Relaxed structures from a DFT study of As on Ga's site at the Ga core of the 30° Shockley partial in GaAs (F-43m)

They can include metastable forms and reference structures, such as a clean host or a free molecule. Learned potentials proposed many of the starting structures, and made any amorphous part.

The defect in the dipole's cell (As289Ga287, charge +2), relaxed in r2SCAN:
576
Lattice="21.4436 -19.6645 0.9696 20.3312 19.6645 -0.8532 0 0 16.0337" pbc="T T T"
As 12.495 9.402 -0.363
Ga 28.722 10.222 -0.288
As 17.194 6.132 -0.186
As 24.146 6.126 -0.155
Ga 19.512 6.942 -0.154
Ga 26.446 6.945 -0.211
As 19.487 9.395 -0.167
As 26.424 9.392 -0.211
Ga 14.829 10.208 -0.237
Ga 21.802 10.208 -0.16
As 14.857 12.673 -0.212
Ga 24.115 13.478 -0.152
Ga 17.259 3.681 -0.121
As 21.805 12.662 -0.125
Ga 17.19 13.482 -0.135
As 17.255 15.941 -0.051
As 24.137 15.931 -0.077
Ga 22.028 0.401 0.043
Ga 19.588 16.777 -0.022
As 12.971 -0.459 0.141
Ga 15.216 0.411 0.052
Ga 26.866 -2.861 0.231
Ga 12.99 -2.92 0.286
As 31.618 -3.6 0.385
Ga 10.731 -6.306 0.469
Ga 31.62 -6.097 0.495
As 10.759 -3.898 0.476
As 8.394 -7.011 0.595
Ga 6.101 -2.903 0.719
Ga 33.956 -2.878 0.856
As 6.139 -0.43 0.858
Ga 3.902 0.442 0.965
As 41.218 -0.423 1.099
Ga 38.936 0.424 1.159
As 4.222 2.883 1.203
As 34.192 -0.369 1.31
Ga 6.584 3.683 1.267
As 6.638 6.141 1.369
Ga 34.539 3.745 1.499
As 34.519 6.184 1.533
Ga 8.983 6.922 1.557
Ga 11.329 10.238 1.616
As 11.428 2.805 1.681
As 32.18 3.023 1.681
As 13.689 6.127 1.719
Ga 29.901 6.997 1.669
As 29.894 9.432 1.692
As 9.582 -0.625 1.763
Ga 13.743 3.67 1.796
Ga 27.651 3.701 1.839
As 27.614 6.146 1.788
Ga 16.016 6.943 1.803
Ga 22.985 6.941 1.85
As 16 9.4 1.781
As 22.959 9.391 1.84
Ga 18.325 10.211 1.835
Ga 25.266 10.205 1.802
As 25.262 12.654 1.833
As 18.431 2.856 1.908
As 25.371 2.859 1.905
Ga 20.74 3.673 1.917
As 20.676 6.124 1.859
As 18.341 12.668 1.871
Ga 20.661 13.486 1.89
As 23.225 -0.42 2.047
As 30.069 -0.384 1.952
Ga 25.519 0.411 2.004
As 20.711 15.942 1.974
Ga 23.028 16.774 1.956
As 16.28 -0.417 2.112
Ga 11.766 0.392 2.074
Ga 18.577 0.408 2.067
As 18.737 -16.781 2.205
Ga 21.056 -15.95 2.173
As 21.113 -13.496 2.249
As 21.047 -3.686 2.19
Ga 16.412 -2.869 2.216
Ga 23.358 -2.871 2.192
Ga 16.506 -12.672 2.309
Ga 23.436 -12.679 2.26
As 16.502 -10.223 2.333
As 23.458 -10.221 2.289
Ga 18.815 -9.406 2.289
Ga 25.784 -9.409 2.333
As 18.792 -6.954 2.273
As 25.781 -6.946 2.307
Ga 21.105 -6.139 2.257
As 14.119 -3.706 2.306
As 28.07 -3.654 2.287
Ga 14.159 -6.158 2.35
Ga 28.109 -6.13 2.379
Ga 9.557 -3.012 2.407
Ga 30.413 -2.858 2.352
As 32.213 0.68 2.398
As 30.45 -10.264 2.484
Ga 11.878 -9.438 2.464
As 11.864 -6.999 2.494
As 32.795 -6.945 2.534
Ga 7.234 -6.203 2.613
Ga 35.136 -6.165 2.749
As 7.252 -3.759 2.669
Ga 7.493 0.411 2.745
As 35.192 -3.693 2.835
Ga 37.555 -2.897 2.93
As 2.83 -0.425 2.974
Ga 0.549 0.424 3.034
As 37.787 -0.438 3.143
Ga 35.538 0.42 3.28
As 7.797 2.824 3.259
As 35.637 2.884 3.471
Ga 10.171 3.581 3.608
As 10.164 6.067 3.594
Ga 33.386 6.996 3.562
As 12.495 9.4 3.649
Ga 31.031 3.855 3.715
As 31.056 6.262 3.674
Ga 12.493 6.923 3.698
Ga 28.734 10.224 3.717
As 14.927 2.851 3.844
As 28.806 2.884 3.844
As 17.188 6.125 3.823
Ga 26.452 6.958 3.8
As 19.488 9.394 3.842
As 26.429 9.404 3.796
Ga 14.826 10.214 3.772
Ga 21.804 10.211 3.849
As 14.847 12.682 3.801
As 21.912 2.854 3.93
Ga 17.251 3.67 3.892
Ga 24.207 3.679 3.906
As 24.153 6.129 3.852
Ga 19.508 6.939 3.856
As 21.816 12.667 3.883
Ga 17.181 13.484 3.878
Ga 24.13 13.488 3.855
As 24.181 15.946 3.929
As 26.64 -0.424 4.048
Ga 22.061 0.405 4.04
Ga 28.903 0.428 3.991
As 17.234 15.943 3.97
Ga 19.566 16.774 3.991
As 19.769 -0.418 4.062
Ga 15.058 0.408 4.086
As 22.188 -16.781 4.172
Ga 24.519 -15.952 4.183
Ga 17.614 -15.944 4.231
As 17.581 -3.691 4.216
As 24.537 -3.69 4.22
Ga 19.881 -2.869 4.184
As 12.734 -0.438 4.197
As 17.648 -13.493 4.299
As 24.587 -13.497 4.268
Ga 19.963 -12.674 4.262
Ga 26.92 -12.689 4.332
As 19.972 -10.221 4.291
Ga 15.354 -9.41 4.349
Ga 22.29 -9.407 4.289
As 15.331 -6.964 4.339
As 22.272 -6.953 4.27
Ga 17.635 -6.141 4.278
Ga 24.593 -6.145 4.296
Ga 12.942 -2.886 4.298
Ga 26.852 -2.871 4.26
As 13.052 -10.238 4.435
As 26.952 -10.226 4.352
As 29.299 -6.939 4.411
As 31.668 -3.609 4.42
Ga 29.286 -9.418 4.46
Ga 10.672 -6.142 4.486
Ga 31.632 -6.104 4.506
As 10.638 -3.664 4.499
As 8.385 -6.995 4.602
Ga 6.17 -2.904 4.721
As 6.414 -0.441 4.817
Ga 34.039 -2.885 4.852
Ga 4.089 0.416 4.937
As 41.15 -0.425 5.125
Ga 38.869 0.422 5.205
Ga 32.26 0.658 5.166
As 4.25 2.872 5.202
As 34.376 -0.448 5.259
Ga 6.599 3.673 5.26
As 6.648 6.135 5.365
Ga 34.538 3.782 5.494
As 34.54 6.211 5.547
As 32.235 3.02 5.64
Ga 8.988 6.922 5.558
Ga 11.329 10.241 5.626
As 11.386 2.782 5.713
As 13.677 6.11 5.733
Ga 29.895 7.007 5.712
As 29.891 9.44 5.71
Ga 13.723 3.646 5.814
Ga 27.639 3.704 5.845
As 27.609 6.15 5.798
Ga 16.007 6.934 5.811
As 15.996 9.394 5.787
As 22.957 9.389 5.849
Ga 18.323 10.206 5.842
Ga 25.264 10.201 5.813
As 25.256 12.648 5.848
As 30.199 -0.382 5.95
As 18.436 2.857 5.914
As 25.361 2.859 5.917
Ga 20.744 3.673 5.925
As 20.678 6.124 5.866
Ga 22.986 6.939 5.857
As 18.342 12.664 5.876
Ga 20.663 13.486 5.894
Ga 23.034 16.78 5.95
Ga 18.595 0.408 6.039
Ga 25.483 0.409 6.045
As 20.716 15.942 5.972
As 16.305 -0.423 6.059
As 23.199 -0.423 6.069
As 18.724 -16.783 6.223
Ga 21.045 -15.95 6.187
As 21.044 -3.686 6.204
Ga 16.413 -2.874 6.208
Ga 23.353 -2.873 6.205
As 21.106 -13.497 6.26
Ga 16.517 -12.654 6.32
Ga 23.428 -12.675 6.271
As 16.509 -10.21 6.347
As 23.454 -10.22 6.297
Ga 18.82 -9.4 6.301
Ga 25.781 -9.411 6.344
As 25.777 -6.95 6.316
As 18.792 -6.95 6.287
Ga 14.164 -6.161 6.344
Ga 21.104 -6.138 6.269
As 14.122 -3.71 6.283
As 28.073 -3.666 6.296
Ga 30.403 -2.832 6.341
Ga 11.627 0.381 6.271
Ga 11.878 -9.441 6.44
As 11.867 -7.003 6.434
Ga 28.105 -6.134 6.389
As 30.451 -10.264 6.49
As 32.793 -6.944 6.551
Ga 7.228 -6.215 6.632
Ga 9.524 -3.01 6.624
As 7.226 -3.776 6.714
Ga 35.132 -6.16 6.773
As 35.179 -3.695 6.879
As 2.867 -0.418 6.913
Ga 7.349 0.431 6.947
Ga 37.531 -2.882 6.955
Ga 0.58 0.423 6.991
As 37.695 -0.418 7.194
As 9.516 -0.617 7.255
Ga 35.415 0.462 7.347
As 7.758 2.85 7.288
As 35.606 2.913 7.484
Ga 10.149 3.599 7.631
As 10.155 6.078 7.605
Ga 33.374 7.008 7.573
Ga 31.059 3.748 7.701
As 31.071 6.19 7.677
Ga 12.488 6.926 7.708
As 12.495 9.401 7.657
Ga 28.721 10.223 7.729
As 28.8 2.892 7.838
As 17.194 6.133 7.831
Ga 26.447 6.946 7.814
As 26.424 9.393 7.806
Ga 14.828 10.21 7.781
As 14.856 12.673 7.808
Ga 28.971 0.455 7.939
As 14.948 2.85 7.851
As 21.907 2.852 7.943
Ga 17.259 3.682 7.897
Ga 24.205 3.676 7.92
As 24.146 6.125 7.863
Ga 19.513 6.942 7.864
As 19.487 9.396 7.851
Ga 21.802 10.209 7.858
As 21.804 12.663 7.893
Ga 17.188 13.485 7.882
Ga 24.114 13.478 7.866
As 24.136 15.932 7.941
As 26.689 -0.415 8.031
As 17.251 15.943 7.968
Ga 19.583 16.778 7.995
As 19.728 -0.416 8.079
Ga 15.217 0.412 8.069
Ga 22.027 0.401 8.058
As 22.195 -16.783 8.172
Ga 24.527 -15.956 8.182
Ga 17.592 -15.946 8.246
As 17.564 -3.685 8.227
As 24.54 -3.687 8.226
Ga 19.868 -2.867 8.193
As 12.971 -0.459 8.158
As 17.644 -13.494 8.31
As 24.59 -13.501 8.268
Ga 19.959 -12.676 8.274
Ga 26.925 -12.7 8.334
As 19.973 -10.223 8.3
Ga 22.29 -9.408 8.299
As 22.274 -6.954 8.279
Ga 17.624 -6.137 8.289
Ga 24.593 -6.143 8.303
Ga 12.99 -2.919 8.303
Ga 26.855 -2.864 8.26
As 13.031 -10.213 8.446
As 26.952 -10.235 8.358
Ga 15.343 -9.405 8.36
As 15.316 -6.956 8.351
As 29.294 -6.944 8.421
As 31.647 -3.598 8.423
Ga 29.284 -9.421 8.468
Ga 10.732 -6.305 8.485
Ga 31.621 -6.086 8.515
As 10.76 -3.898 8.492
As 8.394 -7.01 8.61
Ga 6.101 -2.905 8.737
Ga 34.003 -2.814 8.875
As 6.137 -0.43 8.877
Ga 3.899 0.441 8.984
As 41.215 -0.422 9.111
Ga 38.93 0.418 9.175
As 4.221 2.882 9.221
As 34.16 -0.369 9.288
Ga 6.583 3.683 9.284
As 6.637 6.141 9.386
Ga 34.489 3.765 9.523
As 34.531 6.2 9.552
Ga 8.983 6.922 9.574
Ga 11.327 10.244 9.634
As 11.428 2.805 9.699
As 32.194 2.996 9.687
As 13.689 6.127 9.737
Ga 29.901 7.003 9.692
As 29.893 9.437 9.709
As 9.582 -0.625 9.781
Ga 13.743 3.671 9.813
As 27.618 6.141 9.805
Ga 16.015 6.944 9.821
As 15.999 9.402 9.8
Ga 25.267 10.206 9.82
As 18.431 2.856 9.925
As 25.374 2.857 9.924
Ga 20.74 3.672 9.935
Ga 27.662 3.69 9.869
As 20.677 6.124 9.876
Ga 22.987 6.94 9.869
As 22.959 9.391 9.858
Ga 18.324 10.213 9.853
As 18.338 12.67 9.889
As 25.262 12.655 9.851
Ga 20.659 13.488 9.908
As 30.045 -0.412 9.964
Ga 25.509 0.407 10.026
As 20.707 15.944 9.992
Ga 23.024 16.775 9.974
As 16.283 -0.416 10.13
As 23.217 -0.422 10.063
Ga 11.767 0.392 10.091
Ga 18.581 0.408 10.086
As 18.732 -16.785 10.224
Ga 21.048 -15.954 10.191
As 21.044 -3.686 10.206
Ga 16.413 -2.868 10.233
Ga 23.353 -2.872 10.208
As 21.11 -13.501 10.267
Ga 16.506 -12.659 10.328
Ga 23.432 -12.685 10.278
As 23.452 -10.229 10.306
Ga 18.817 -9.401 10.306
Ga 25.776 -9.419 10.35
As 18.793 -6.951 10.29
As 25.767 -6.961 10.323
Ga 21.104 -6.138 10.274
As 14.12 -3.704 10.323
As 28.049 -3.686 10.303
Ga 30.363 -2.831 10.338
As 16.507 -10.214 10.35
Ga 14.16 -6.156 10.368
Ga 28.09 -6.145 10.395
Ga 9.558 -3.013 10.424
Ga 32.168 0.655 10.369
As 30.449 -10.264 10.501
Ga 11.877 -9.434 10.483
As 11.864 -6.995 10.511
As 32.793 -6.941 10.553
Ga 7.236 -6.206 10.632
As 7.253 -3.761 10.686
Ga 35.134 -6.158 10.77
Ga 7.492 0.411 10.763
As 35.191 -3.697 10.855
Ga 37.547 -2.891 10.951
As 2.824 -0.425 10.992
Ga 0.539 0.422 11.052
As 37.786 -0.436 11.161
Ga 35.512 0.377 11.249
As 7.797 2.824 11.276
As 35.619 2.863 11.47
Ga 10.171 3.581 11.625
As 10.164 6.068 11.611
Ga 33.379 7.003 11.572
Ga 31.073 3.855 11.692
As 31.053 6.264 11.694
Ga 12.492 6.925 11.715
As 12.494 9.402 11.665
Ga 28.738 10.219 11.738
As 17.188 6.125 11.84
Ga 26.457 6.957 11.814
As 26.431 9.403 11.813
Ga 14.825 10.217 11.792
As 14.845 12.684 11.82
As 14.927 2.851 11.861
As 21.914 2.854 11.949
As 28.837 2.865 11.85
Ga 17.251 3.67 11.909
Ga 24.21 3.675 11.921
As 24.157 6.127 11.869
Ga 19.508 6.939 11.873
As 19.488 9.394 11.858
Ga 21.804 10.212 11.865
As 21.816 12.668 11.899
Ga 17.178 13.487 11.897
Ga 24.13 13.488 11.872
As 24.18 15.946 11.945
Ga 28.901 0.388 11.978
As 17.231 15.945 11.989
Ga 19.562 16.775 12.011
As 19.774 -0.417 12.082
As 26.626 -0.425 12.069
Ga 15.06 0.407 12.103
Ga 22.067 0.405 12.062
As 22.184 -16.783 12.189
Ga 17.583 -15.954 12.244
Ga 24.516 -15.954 12.201
As 17.582 -3.689 12.234
As 24.529 -3.695 12.236
Ga 19.883 -2.868 12.202
As 12.735 -0.438 12.214
As 17.645 -13.499 12.313
As 24.585 -13.499 12.285
Ga 19.958 -12.678 12.279
Ga 26.918 -12.69 12.349
As 19.969 -10.224 12.307
Ga 22.286 -9.411 12.306
As 22.268 -6.957 12.287
Ga 17.636 -6.139 12.296
Ga 24.586 -6.149 12.311
Ga 12.943 -2.886 12.316
Ga 26.84 -2.87 12.266
As 26.951 -10.227 12.368
Ga 15.355 -9.406 12.366
As 15.332 -6.961 12.356
As 29.297 -6.941 12.424
As 31.657 -3.59 12.412
As 13.053 -10.233 12.452
Ga 29.285 -9.417 12.477
Ga 10.673 -6.142 12.504
Ga 31.625 -6.079 12.515
As 10.639 -3.664 12.516
As 8.387 -6.999 12.622
Ga 6.17 -2.905 12.738
As 6.412 -0.441 12.833
Ga 32.251 0.646 12.849
Ga 34.034 -2.857 12.86
Ga 4.086 0.415 12.954
As 41.141 -0.424 13.15
Ga 38.856 0.42 13.219
As 4.249 2.871 13.218
As 34.366 -0.435 13.269
Ga 6.599 3.673 13.277
As 6.648 6.135 13.382
Ga 34.511 3.777 13.481
As 32.237 2.968 13.627
As 34.54 6.207 13.552
Ga 8.988 6.923 13.575
Ga 11.328 10.246 13.641
As 11.386 2.782 13.73
As 13.677 6.11 13.749
Ga 29.904 6.996 13.727
As 29.895 9.432 13.736
Ga 13.723 3.646 13.83
Ga 27.651 3.7 13.821
As 27.614 6.147 13.813
Ga 16.008 6.933 13.828
As 15.997 9.393 13.804
Ga 25.265 10.2 13.828
As 30.247 -0.357 13.939
As 18.437 2.856 13.931
As 25.37 2.858 13.933
Ga 20.744 3.673 13.941
As 20.679 6.124 13.882
Ga 22.987 6.939 13.871
As 22.958 9.389 13.865
Ga 18.323 10.206 13.859
As 25.257 12.648 13.865
As 18.343 12.664 13.892
Ga 20.663 13.485 13.911
As 20.717 15.942 13.989
Ga 23.035 16.78 13.967
As 16.306 -0.423 14.077
As 23.209 -0.422 14.098
Ga 18.596 0.408 14.057
Ga 25.497 0.408 14.064
As 18.717 -16.785 14.233
Ga 21.039 -15.952 14.203
As 21.045 -3.686 14.223
Ga 16.414 -2.874 14.226
Ga 23.355 -2.872 14.222
As 21.104 -13.498 14.276
Ga 16.514 -12.656 14.329
Ga 23.426 -12.677 14.287
As 23.452 -10.221 14.314
Ga 18.819 -9.4 14.317
As 25.776 -6.951 14.331
As 18.793 -6.949 14.304
Ga 21.105 -6.138 14.286
As 14.122 -3.711 14.301
As 28.068 -3.668 14.3
Ga 30.381 -2.792 14.314
Ga 11.627 0.381 14.287
As 16.509 -10.211 14.362
Ga 25.779 -9.411 14.359
Ga 14.164 -6.162 14.362
Ga 28.102 -6.133 14.397
As 30.451 -10.263 14.507
Ga 11.878 -9.442 14.457
As 11.867 -7.004 14.453
As 32.789 -6.937 14.56
Ga 7.229 -6.216 14.65
Ga 9.524 -3.011 14.641
As 7.226 -3.777 14.731
Ga 35.127 -6.155 14.792
As 35.172 -3.683 14.89
As 2.866 -0.417 14.931
Ga 37.528 -2.883 14.975
Ga 0.579 0.424 15.008
Ga 7.35 0.431 14.963
As 37.686 -0.419 15.234
As 9.516 -0.618 15.27
Ga 35.406 0.484 15.286
As 7.759 2.85 15.304
As 35.605 2.921 15.475
Ga 10.149 3.599 15.647
Ga 31.059 3.712 15.625
As 10.155 6.078 15.621
Ga 33.378 7 15.574
As 31.083 6.164 15.706
Ga 12.489 6.926 15.723
As 28.793 2.907 15.845
Ga 29.01 0.481 15.868
As 14.948 2.85 15.867
Ga 24.206 3.677 15.928
As 21.909 2.852 15.959
As 19.729 -0.416 16.098
As 26.731 -0.41 16.063
As 22.195 -16.782 16.187
Ga 24.527 -15.955 16.198
As 17.565 -3.686 16.245
As 24.548 -3.682 16.245
Ga 19.869 -2.867 16.211
Ga 17.599 -15.945 16.258
As 17.643 -13.494 16.323
As 24.59 -13.5 16.284
Ga 19.96 -12.675 16.29
As 19.974 -10.222 16.317
Ga 22.292 -9.406 16.316
As 22.278 -6.951 16.296
Ga 17.623 -6.139 16.306
Ga 24.599 -6.139 16.319
Ga 26.925 -12.699 16.351
As 26.953 -10.233 16.374
Ga 15.343 -9.409 16.375
As 15.316 -6.96 16.368
As 29.292 -6.942 16.433
As 13.031 -10.22 16.463
Ga 29.284 -9.422 16.485
